Relaxed crystal structures

GeSiO4 (P3121), relaxed in PBE:
{"group": "P3_121", "cell": {"a": 5.047, "c": 11.23}, "sites": [["Ge", "3a", 0.4623, 0, "1/3"], ["Si", "3b", 0.4638, 0, "5/6"], ["O", "6c", 0.1133, 0.7078, 0.2773], ["O", "6c", 0.1338, 0.726, 0.7851]]}

TiSiO4 (P6422), relaxed in PBE:
{"group": "P6_422", "cell": {"a": 5.443, "c": 11.961}, "sites": [["Ti", "3c", 0.5, 0, 0], ["Si", "3d", 0.5, 0, 0.5], ["O", "12k", 0.1987, 0.4242, 0.7545]]}

TiO2 (P6222), relaxed in PBE:
{"group": "P6_222", "cell": {"a": 5.75, "c": 6.317}, "sites": [["Ti", "3c", 0.5, 0, 0], ["O", "6j", 0.213, 0.426, 0.5]]}

AlNbO4 (P6422), relaxed in PBE:
{"group": "P6_422", "cell": {"a": 5.705, "c": 12.553}, "sites": [["Al", "3c", 0.5, 0, 0], ["Nb", "3d", 0.5, 0, 0.5], ["O", "12k", 0.2071, 0.4259, 0.252]]}

ZrTiO4 (P6422), relaxed in PBE:
{"group": "P6_422", "cell": {"a": 5.985, "c": 13.184}, "sites": [["Zr", "3c", 0.5, 0, 0], ["Ti", "3d", 0.5, 0, 0.5], ["O", "12k", 0.2046, 0.4282, 0.7536]]}

ScVO4 (P6422), relaxed in PBE:
{"group": "P6_422", "cell": {"a": 5.828, "c": 12.901}, "sites": [["Sc", "3c", 0.5, 0, 0], ["V", "3d", 0.5, 0, 0.5], ["O", "12k", 0.1965, 0.4281, 0.7566]]}
